Relaxed structures: P-6m2 GaSe(0001) on Pnma GeSe(100)

7 cells of GaSe(0001) on 5 of GeSe(100), with [1-210] along [010]; the film is strained by +4.7% and −3.6% in the plane and −0.4% along its normal. The learned potential PET-MAD placed the film on the substrate, for up to three pairs of terminations. DFT then relaxed up to 6 Å on each side of the interface, with the rest of the substrate held and the rest of the film rigid, and the same atoms of each slab alone.

The interface (56 Ga, 50 Ge and 106 Se atoms), relaxed in r2SCAN+rVV10:
212
Lattice="3.7854 0 0 0 22.8555 0 0 0 71.68" pbc="T T F"
Ge 2.833 2.819 7.486
Ge 2.833 7.391 7.486
Ge 2.833 11.962 7.486
Ge 2.833 16.533 7.486
Ge 2.833 21.104 7.486
Se 0.943 4.536 7.698
Se 0.943 9.107 7.698
Se 0.943 13.678 7.698
Se 0.943 18.25 7.698
Se 0.943 22.821 7.698
Se 2.837 2.262 9.959
Se 2.837 6.833 9.959
Se 2.837 11.404 9.959
Se 2.837 15.975 9.959
Se 2.837 20.546 9.959
Ge 0.944 0.552 10.175
Ge 0.944 5.123 10.175
Ge 0.944 9.694 10.175
Ge 0.944 14.265 10.175
Ge 0.944 18.836 10.175
Ge 2.839 4.04 13.003
Ge 2.839 8.611 13.003
Ge 2.839 13.182 13.003
Ge 2.839 17.753 13.003
Ge 2.839 22.324 13.003
Se 0.946 2.337 13.27
Se 0.946 6.908 13.27
Se 0.946 11.479 13.27
Se 0.946 16.05 13.27
Se 0.946 20.622 13.27
Se 2.839 0.052 15.499
Se 2.839 4.623 15.499
Se 2.839 9.194 15.499
Se 2.839 13.765 15.499
Se 2.839 18.336 15.499
Ge 0.946 1.754 15.767
Ge 0.946 6.325 15.767
Ge 0.946 10.896 15.767
Ge 0.946 15.467 15.767
Ge 0.946 20.039 15.767
Ge 2.839 2.817 18.455
Ge 2.839 7.388 18.455
Ge 2.839 11.959 18.455
Ge 2.839 16.53 18.455
Ge 2.839 21.101 18.455
Se 0.946 4.519 18.723
Se 0.946 9.091 18.723
Se 0.946 13.662 18.723
Se 0.946 18.233 18.723
Se 0.946 22.804 18.723
Se 2.839 2.234 20.951
Se 2.839 6.805 20.951
Se 2.839 11.376 20.951
Se 2.839 15.947 20.951
Se 2.839 20.518 20.951
Ge 0.946 0.531 21.219
Ge 0.946 5.103 21.219
Ge 0.946 9.674 21.219
Ge 0.946 14.245 21.219
Ge 0.946 18.816 21.219
Ge 2.839 4.04 23.907
Ge 2.839 8.611 23.907
Ge 2.839 13.182 23.907
Ge 2.839 17.753 23.907
Ge 2.839 22.324 23.907
Se 0.946 2.337 24.175
Se 0.946 6.908 24.175
Se 0.946 11.479 24.175
Se 0.946 16.05 24.175
Se 0.946 20.622 24.175
Se 2.839 0.052 26.403
Se 2.839 4.623 26.403
Se 2.839 9.194 26.403
Se 2.839 13.765 26.403
Se 2.839 18.336 26.403
Ge 0.946 1.754 26.671
Ge 0.946 6.325 26.671
Ge 0.946 10.896 26.671
Ge 0.946 15.467 26.671
Ge 0.946 20.039 26.671
Ge 2.876 2.864 29.386
Ge 2.901 7.379 29.512
Ge 2.911 11.986 29.458
Ge 2.876 16.545 29.535
Ge 2.866 21.094 29.534
Se 0.984 4.578 29.622
Se 1.011 9.099 29.697
Se 1.012 13.702 29.693
Se 0.982 18.265 29.744
Se 0.973 22.815 29.704
Se 2.871 2.311 31.878
Se 2.936 11.402 31.944
Se 2.889 6.799 32.005
Se 2.884 15.957 32.023
Se 2.863 20.563 32.038
Ge 0.979 0.606 32.147
Ge 0.993 5.061 32.122
Ge 1.045 9.687 32.155
Ge 0.996 14.225 32.182
Ge 0.969 18.835 32.22
Se 3.147 2.123 35.517
Se 1.523 5.4 35.524
Se 3.668 8.666 35.503
Se 2.042 11.93 35.505
Se 0.443 15.194 35.52
Se 2.614 18.456 35.501
Se 0.982 21.712 35.496
Ga 1.291 3.217 36.66
Ga 3.45 6.502 36.662
Ga 1.814 9.758 36.654
Ga 0.193 13.016 36.658
Ga 2.375 16.292 36.658
Ga 0.758 19.548 36.654
Ga 2.913 22.797 36.652
Ga 1.286 3.224 39.092
Ga 3.449 6.491 39.093
Ga 1.825 9.754 39.088
Ga 0.201 13.019 39.091
Ga 2.367 16.286 39.091
Ga 0.746 19.549 39.088
Ga 2.908 22.811 39.087
Se 3.14 2.131 40.235
Se 1.518 5.396 40.235
Se 3.681 8.662 40.235
Se 2.058 11.927 40.235
Se 0.436 15.192 40.235
Se 2.599 18.457 40.235
Se 0.977 21.722 40.235
Se 1.307 3.225 43.486
Se 3.47 6.49 43.486
Se 1.848 9.755 43.486
Se 0.226 13.021 43.486
Se 2.389 16.286 43.486
Se 0.767 19.551 43.486
Se 2.93 22.816 43.486
Ga 1.079 1.053 44.632
Ga 3.242 4.318 44.632
Ga 1.62 7.583 44.632
Ga 3.783 10.848 44.632
Ga 2.16 14.113 44.632
Ga 0.538 17.378 44.632
Ga 2.701 20.643 44.632
Ga 1.081 1.05 47.063
Ga 3.244 4.315 47.063
Ga 1.621 7.58 47.063
Ga 3.784 10.846 47.063
Ga 2.162 14.111 47.063
Ga 0.54 17.376 47.063
Ga 2.703 20.641 47.063
Se 1.308 3.223 48.211
Se 3.471 6.488 48.211
Se 1.848 9.753 48.211
Se 0.226 13.018 48.211
Se 2.389 16.283 48.211
Se 0.767 19.548 48.211
Se 2.93 22.813 48.211
Se 3.138 2.135 51.465
Se 1.515 5.4 51.465
Se 3.678 8.665 51.465
Se 2.056 11.93 51.465
Se 0.434 15.195 51.465
Se 2.597 18.46 51.465
Se 0.975 21.725 51.465
Ga 1.284 3.227 52.61
Ga 3.447 6.492 52.61
Ga 1.825 9.758 52.61
Ga 0.203 13.023 52.61
Ga 2.366 16.288 52.61
Ga 0.743 19.553 52.61
Ga 2.906 22.818 52.61
Ga 1.287 3.224 55.042
Ga 3.45 6.489 55.042
Ga 1.828 9.755 55.042
Ga 0.206 13.02 55.042
Ga 2.369 16.285 55.042
Ga 0.746 19.55 55.042
Ga 2.91 22.815 55.042
Se 3.14 2.131 56.19
Se 1.518 5.396 56.19
Se 3.681 8.662 56.19
Se 2.058 11.927 56.19
Se 0.436 15.192 56.19
Se 2.599 18.457 56.19
Se 0.977 21.722 56.19
Se 1.307 3.225 59.442
Se 3.47 6.49 59.442
Se 1.848 9.755 59.442
Se 0.226 13.021 59.442
Se 2.389 16.286 59.442
Se 0.767 19.551 59.442
Se 2.93 22.816 59.442
Ga 1.077 1.053 60.589
Ga 3.24 4.318 60.589
Ga 1.617 7.583 60.589
Ga 3.78 10.848 60.589
Ga 2.158 14.113 60.589
Ga 0.536 17.378 60.589
Ga 2.699 20.643 60.589
Ga 1.075 1.051 63.029
Ga 3.239 4.317 63.029
Ga 1.616 7.582 63.029
Ga 3.779 10.847 63.029
Ga 2.157 14.112 63.029
Ga 0.535 17.377 63.029
Ga 2.698 20.642 63.029
Se 1.306 3.224 64.178
Se 3.47 6.489 64.178
Se 1.847 9.754 64.178
Se 0.225 13.019 64.178
Se 2.388 16.284 64.178
Se 0.766 19.549 64.178
Se 2.929 22.815 64.178

The strained slab of P-6m2 GaSe(0001) alone (56 Ga and 56 Se atoms), relaxed in r2SCAN+rVV10:
112
Lattice="3.7854 0 0 0 22.8555 0 0 0 43.2" pbc="T T F"
Se 3.141 2.13 7.26
Se 1.519 5.396 7.26
Se 3.682 8.661 7.26
Se 2.06 11.926 7.26
Se 0.437 15.191 7.26
Se 2.601 18.456 7.26
Se 0.978 21.721 7.26
Ga 1.288 3.223 8.409
Ga 3.451 6.488 8.409
Ga 1.829 9.753 8.409
Ga 0.206 13.018 8.409
Ga 2.369 16.283 8.409
Ga 0.747 19.549 8.409
Ga 2.91 22.814 8.409
Ga 1.286 3.224 10.849
Ga 3.45 6.489 10.849
Ga 1.827 9.754 10.849
Ga 0.205 13.019 10.849
Ga 2.368 16.285 10.849
Ga 0.746 19.55 10.849
Ga 2.909 22.815 10.849
Se 3.141 2.132 11.997
Se 1.518 5.397 11.997
Se 3.681 8.662 11.997
Se 2.059 11.928 11.997
Se 0.437 15.193 11.997
Se 2.6 18.458 11.997
Se 0.977 21.723 11.997
Se 1.308 3.226 15.249
Se 3.471 6.491 15.249
Se 1.849 9.756 15.249
Se 0.226 13.022 15.249
Se 2.389 16.287 15.249
Se 0.767 19.552 15.249
Se 2.93 22.817 15.249
Ga 1.08 1.054 16.394
Ga 3.243 4.319 16.394
Ga 1.62 7.584 16.394
Ga 3.783 10.849 16.394
Ga 2.161 14.114 16.394
Ga 0.539 17.38 16.394
Ga 2.702 20.645 16.394
Ga 1.081 1.051 18.826
Ga 3.244 4.316 18.826
Ga 1.622 7.582 18.826
Ga 3.785 10.847 18.826
Ga 2.163 14.112 18.826
Ga 0.54 17.377 18.826
Ga 2.703 20.642 18.826
Se 1.308 3.224 19.974
Se 3.471 6.489 19.974
Se 1.849 9.754 19.974
Se 0.227 13.019 19.974
Se 2.39 16.284 19.974
Se 0.768 19.549 19.974
Se 2.931 22.814 19.974
Se 3.138 2.136 23.228
Se 1.516 5.401 23.228
Se 3.679 8.666 23.228
Se 2.057 11.931 23.228
Se 0.434 15.196 23.228
Se 2.598 18.461 23.228
Se 0.975 21.726 23.228
Ga 1.285 3.228 24.372
Ga 3.448 6.493 24.372
Ga 1.826 9.758 24.372
Ga 0.203 13.024 24.372
Ga 2.366 16.289 24.372
Ga 0.744 19.554 24.372
Ga 2.907 22.819 24.372
Ga 1.288 3.225 26.805
Ga 3.451 6.49 26.805
Ga 1.829 9.755 26.805
Ga 0.206 13.021 26.805
Ga 2.369 16.286 26.805
Ga 0.747 19.551 26.805
Ga 2.91 22.816 26.805
Se 3.141 2.132 27.953
Se 1.518 5.397 27.953
Se 3.681 8.662 27.953
Se 2.059 11.928 27.953
Se 0.437 15.193 27.953
Se 2.6 18.458 27.953
Se 0.977 21.723 27.953
Se 1.308 3.226 31.204
Se 3.471 6.491 31.204
Se 1.849 9.756 31.204
Se 0.226 13.022 31.204
Se 2.389 16.287 31.204
Se 0.767 19.552 31.204
Se 2.93 22.817 31.204
Ga 1.077 1.054 32.351
Ga 3.24 4.319 32.351
Ga 1.618 7.584 32.351
Ga 3.781 10.849 32.351
Ga 2.159 14.114 32.351
Ga 0.536 17.379 32.351
Ga 2.7 20.644 32.351
Ga 1.076 1.052 34.791
Ga 3.239 4.317 34.791
Ga 1.617 7.583 34.791
Ga 3.78 10.848 34.791
Ga 2.158 14.113 34.791
Ga 0.535 17.378 34.791
Ga 2.698 20.643 34.791
Se 1.307 3.225 35.94
Se 3.47 6.49 35.94
Se 1.848 9.755 35.94
Se 0.225 13.02 35.94
Se 2.389 16.285 35.94
Se 0.766 19.55 35.94
Se 2.929 22.816 35.94

The interface (56 Ga, 50 Ge and 106 Se atoms), relaxed in r2SCAN+rVV10:
212
Lattice="3.7854 0 0 0 22.8555 0 0 0 71.68" pbc="T T F"
Ge 2.833 2.819 7.483
Ge 2.833 7.391 7.483
Ge 2.833 11.962 7.483
Ge 2.833 16.533 7.483
Ge 2.833 21.104 7.483
Se 0.943 4.536 7.695
Se 0.943 9.107 7.695
Se 0.943 13.678 7.695
Se 0.943 18.25 7.695
Se 0.943 22.821 7.695
Se 2.837 2.262 9.955
Se 2.837 6.833 9.955
Se 2.837 11.404 9.955
Se 2.837 15.975 9.955
Se 2.837 20.546 9.955
Ge 0.944 0.552 10.171
Ge 0.944 5.123 10.171
Ge 0.944 9.694 10.171
Ge 0.944 14.265 10.171
Ge 0.944 18.836 10.171
Ge 2.839 4.04 12.999
Ge 2.839 8.611 12.999
Ge 2.839 13.182 12.999
Ge 2.839 17.753 12.999
Ge 2.839 22.324 12.999
Se 0.946 2.337 13.267
Se 0.946 6.908 13.267
Se 0.946 11.479 13.267
Se 0.946 16.05 13.267
Se 0.946 20.622 13.267
Se 2.839 0.052 15.495
Se 2.839 4.623 15.495
Se 2.839 9.194 15.495
Se 2.839 13.765 15.495
Se 2.839 18.336 15.495
Ge 0.946 1.754 15.763
Ge 0.946 6.325 15.763
Ge 0.946 10.896 15.763
Ge 0.946 15.467 15.763
Ge 0.946 20.039 15.763
Ge 2.839 2.817 18.451
Ge 2.839 7.388 18.451
Ge 2.839 11.959 18.451
Ge 2.839 16.53 18.451
Ge 2.839 21.101 18.451
Se 0.946 4.519 18.719
Se 0.946 9.091 18.719
Se 0.946 13.662 18.719
Se 0.946 18.233 18.719
Se 0.946 22.804 18.719
Se 2.839 2.234 20.947
Se 2.839 6.805 20.947
Se 2.839 11.376 20.947
Se 2.839 15.947 20.947
Se 2.839 20.518 20.947
Ge 0.946 0.531 21.215
Ge 0.946 5.103 21.215
Ge 0.946 9.674 21.215
Ge 0.946 14.245 21.215
Ge 0.946 18.816 21.215
Ge 2.839 4.04 23.903
Ge 2.839 8.611 23.903
Ge 2.839 13.182 23.903
Ge 2.839 17.753 23.903
Ge 2.839 22.324 23.903
Se 0.946 2.337 24.171
Se 0.946 6.908 24.171
Se 0.946 11.479 24.171
Se 0.946 16.05 24.171
Se 0.946 20.622 24.171
Se 2.839 0.052 26.399
Se 2.839 4.623 26.399
Se 2.839 9.194 26.399
Se 2.839 13.765 26.399
Se 2.839 18.336 26.399
Ge 0.946 1.754 26.667
Ge 0.946 6.325 26.667
Ge 0.946 10.896 26.667
Ge 0.946 15.467 26.667
Ge 0.946 20.039 26.667
Ge 2.907 12.006 29.422
Ge 2.853 2.862 29.466
Ge 2.877 7.395 29.518
Ge 2.879 21.118 29.545
Ge 2.893 16.547 29.568
Se 0.963 4.58 29.667
Se 0.99 9.117 29.683
Se 1.009 13.72 29.657
Se 0.979 22.841 29.729
Se 0.995 18.271 29.764
Se 2.912 11.444 31.905
Se 2.851 2.314 31.956
Se 2.861 6.84 32.012
Se 2.898 15.945 32.049
Se 2.892 20.567 32.038
Ge 1.02 9.725 32.134
Ge 0.957 0.597 32.19
Ge 0.97 5.102 32.159
Ge 1.005 14.204 32.165
Ge 0.999 18.844 32.238
Se 3.545 1.827 35.526
Se 1.931 5.1 35.521
Se 0.286 8.369 35.516
Se 2.438 11.628 35.522
Se 0.828 14.9 35.528
Se 2.996 18.166 35.508
Se 1.373 21.419 35.514
Ga 1.69 2.924 36.666
Ga 0.072 6.199 36.666
Ga 2.215 9.457 36.667
Ga 0.586 12.718 36.667
Ga 2.76 16.004 36.665
Ga 1.142 19.252 36.664
Ga 3.306 22.506 36.666
Ga 1.684 2.927 39.106
Ga 0.063 6.193 39.106
Ga 2.224 9.456 39.106
Ga 0.599 12.724 39.107
Ga 2.765 15.989 39.106
Ga 1.142 19.252 39.104
Ga 3.305 22.516 39.105
Se 3.536 1.835 40.251
Se 1.914 5.1 40.251
Se 0.291 8.365 40.251
Se 2.455 11.63 40.251
Se 0.832 14.895 40.251
Se 2.995 18.16 40.251
Se 1.373 21.425 40.251
Se 1.581 0.747 43.505
Se 3.744 4.012 43.505
Se 2.122 7.277 43.505
Se 0.499 10.542 43.505
Se 2.662 13.807 43.505
Se 1.04 17.072 43.505
Se 3.203 20.337 43.505
Ga 3.513 1.839 44.65
Ga 1.89 5.104 44.65
Ga 0.268 8.37 44.65
Ga 2.431 11.635 44.65
Ga 0.809 14.9 44.65
Ga 2.972 18.165 44.65
Ga 1.349 21.43 44.65
Ga 3.516 1.836 47.082
Ga 1.893 5.101 47.082
Ga 0.271 8.367 47.082
Ga 2.434 11.632 47.082
Ga 0.812 14.897 47.082
Ga 2.975 18.162 47.082
Ga 1.353 21.427 47.082
Se 1.583 0.744 48.23
Se 3.746 4.008 48.23
Se 2.124 7.274 48.23
Se 0.501 10.539 48.23
Se 2.664 13.804 48.23
Se 1.042 17.069 48.23
Se 3.205 20.334 48.23
Se 3.536 1.837 51.482
Se 1.913 5.102 51.482
Se 0.291 8.367 51.482
Se 2.454 11.633 51.482
Se 0.832 14.898 51.482
Se 2.995 18.163 51.482
Se 1.373 21.428 51.482
Ga 1.685 2.93 52.627
Ga 0.063 6.195 52.627
Ga 2.226 9.46 52.627
Ga 0.604 12.726 52.627
Ga 2.767 15.991 52.627
Ga 1.144 19.256 52.627
Ga 3.307 22.521 52.627
Ga 1.687 2.928 55.059
Ga 0.064 6.193 55.059
Ga 2.227 9.458 55.059
Ga 0.605 12.723 55.059
Ga 2.768 15.988 55.059
Ga 1.146 19.253 55.059
Ga 3.309 22.518 55.059
Se 3.536 1.835 56.206
Se 1.914 5.1 56.206
Se 0.291 8.365 56.206
Se 2.455 11.63 56.206
Se 0.832 14.895 56.206
Se 2.995 18.16 56.206
Se 1.373 21.425 56.206
Se 1.581 0.747 59.461
Se 3.744 4.012 59.461
Se 2.122 7.277 59.461
Se 0.499 10.542 59.461
Se 2.662 13.807 59.461
Se 1.04 17.072 59.461
Se 3.203 20.337 59.461
Ga 3.512 1.838 60.609
Ga 1.89 5.103 60.609
Ga 0.267 8.368 60.609
Ga 2.43 11.633 60.609
Ga 0.808 14.899 60.609
Ga 2.971 18.164 60.609
Ga 1.349 21.429 60.609
Ga 3.513 1.837 63.048
Ga 1.891 5.102 63.048
Ga 0.269 8.367 63.048
Ga 2.432 11.633 63.048
Ga 0.809 14.898 63.048
Ga 2.972 18.163 63.048
Ga 1.35 21.428 63.048
Se 1.581 0.745 64.197
Se 3.744 4.01 64.197
Se 2.122 7.275 64.197
Se 0.5 10.54 64.197
Se 2.663 13.805 64.197
Se 1.04 17.07 64.197
Se 3.204 20.335 64.197

The strained slab of P-6m2 GaSe(0001) alone (56 Ga and 56 Se atoms), relaxed in r2SCAN+rVV10:
112
Lattice="3.7854 0 0 0 22.8555 0 0 0 43.2" pbc="T T F"
Se 3.535 1.833 7.259
Se 1.913 5.098 7.259
Se 0.291 8.363 7.259
Se 2.454 11.628 7.259
Se 0.831 14.893 7.259
Se 2.994 18.158 7.259
Se 1.372 21.423 7.259
Ga 1.682 2.925 8.408
Ga 0.059 6.191 8.408
Ga 2.223 9.456 8.408
Ga 0.6 12.721 8.408
Ga 2.763 15.986 8.408
Ga 1.141 19.251 8.408
Ga 3.304 22.516 8.408
Ga 1.683 2.927 10.847
Ga 0.061 6.192 10.847
Ga 2.224 9.457 10.847
Ga 0.601 12.722 10.847
Ga 2.764 15.987 10.847
Ga 1.142 19.252 10.847
Ga 3.305 22.517 10.847
Se 3.536 1.835 11.995
Se 1.914 5.1 11.995
Se 0.291 8.365 11.995
Se 2.455 11.63 11.995
Se 0.832 14.895 11.995
Se 2.995 18.16 11.995
Se 1.373 21.425 11.995
Se 1.581 0.747 15.249
Se 3.744 4.012 15.249
Se 2.122 7.277 15.249
Se 0.499 10.542 15.249
Se 2.662 13.807 15.249
Se 1.04 17.072 15.249
Se 3.203 20.337 15.249
Ga 3.513 1.839 16.394
Ga 1.89 5.104 16.394
Ga 0.268 8.37 16.394
Ga 2.431 11.635 16.394
Ga 0.809 14.9 16.394
Ga 2.972 18.165 16.394
Ga 1.349 21.43 16.394
Ga 3.516 1.836 18.826
Ga 1.893 5.101 18.826
Ga 0.271 8.367 18.826
Ga 2.434 11.632 18.826
Ga 0.812 14.897 18.826
Ga 2.975 18.162 18.826
Ga 1.353 21.427 18.826
Se 1.583 0.744 19.974
Se 3.746 4.008 19.974
Se 2.124 7.274 19.974
Se 0.501 10.539 19.974
Se 2.664 13.804 19.974
Se 1.042 17.069 19.974
Se 3.205 20.334 19.974
Se 3.536 1.837 23.226
Se 1.913 5.102 23.226
Se 0.291 8.367 23.226
Se 2.454 11.633 23.226
Se 0.832 14.898 23.226
Se 2.995 18.163 23.226
Se 1.373 21.428 23.226
Ga 1.685 2.93 24.371
Ga 0.063 6.195 24.371
Ga 2.226 9.46 24.371
Ga 0.604 12.726 24.371
Ga 2.767 15.991 24.371
Ga 1.144 19.256 24.371
Ga 3.307 22.521 24.371
Ga 1.687 2.928 26.802
Ga 0.064 6.193 26.802
Ga 2.227 9.458 26.802
Ga 0.605 12.723 26.802
Ga 2.768 15.988 26.802
Ga 1.146 19.253 26.802
Ga 3.309 22.518 26.802
Se 3.536 1.835 27.95
Se 1.914 5.1 27.95
Se 0.291 8.365 27.95
Se 2.455 11.63 27.95
Se 0.832 14.895 27.95
Se 2.995 18.16 27.95
Se 1.373 21.425 27.95
Se 1.581 0.747 31.205
Se 3.744 4.012 31.205
Se 2.122 7.277 31.205
Se 0.499 10.542 31.205
Se 2.662 13.807 31.205
Se 1.04 17.072 31.205
Se 3.203 20.337 31.205
Ga 3.512 1.838 32.352
Ga 1.89 5.103 32.352
Ga 0.267 8.368 32.352
Ga 2.43 11.633 32.352
Ga 0.808 14.899 32.352
Ga 2.971 18.164 32.352
Ga 1.349 21.429 32.352
Ga 3.513 1.837 34.792
Ga 1.891 5.102 34.792
Ga 0.269 8.367 34.792
Ga 2.432 11.633 34.792
Ga 0.809 14.898 34.792
Ga 2.972 18.163 34.792
Ga 1.35 21.428 34.792
Se 1.581 0.745 35.941
Se 3.744 4.01 35.941
Se 2.122 7.275 35.941
Se 0.5 10.54 35.941
Se 2.663 13.805 35.941
Se 1.04 17.07 35.941
Se 3.204 20.335 35.941
